Computed properties of AgZn2OH3 (P4/mmm)

This crystal was built from LiMg2OH3 (P4/mmm; itself a randomly generated crystal) by replacing Li by Ag, then replacing Mg by Zn.

Structure relaxed by PBEsol in the program Quantum ESPRESSO. Relaxed separately: the machine-learned potential MACE-MPA-0.

Computing times, on virtual CPUs of a shared server
Method | k-points | One run
PBEsol (Quantum ESPRESSO) | 9×9×8 | 81 s on 6 CPUs
MACE-MPA-0 | n/a | under 1 s on 1 CPU
One run is the wall time to compute the 7-atom cell from scratch, at fixed geometry with those k-points, plus any analysis of its bands, orbitals and charges, which differs between methods.

A machine-learned potential finds that this structure, once disturbed, distorts and gains at least 226 meV per atom. The density of states is a broadened average over interpolated bands, and can be 20% or more from the value at the Fermi level itself.

The crystal is tetragonal (P4/mmm). Its primitive cell in extended XYZ format, in Å:
7
Lattice="3.9574 0 0 0 3.9574 0 0 0 4.901" pbc="T T T"
H 0 0 0
H 1.979 0 2.451
H 0 1.979 2.451
Ag 1.979 1.979 2.451
O 1.979 1.979 0
Zn 0 1.979 0
Zn 1.979 0 0

At 0 K, MACE-MPA-0 finds it unstable, with imaginary vibration at the zone centre (down to 278i cm⁻¹). In PBEsol it is unstable against its elements.

Formation energy (eV/atom): PBEsol gives 0.024, MACE-MPA-0 gives −0.033
Volume per atom (Å³): PBEsol gives 10.97, MACE-MPA-0 gives 11.72
Bulk modulus (GPa): MACE-MPA-0 gives 76
Density of states at E_F (states/eV per atom): PBEsol gives 0.11

It has no band gap in PBEsol.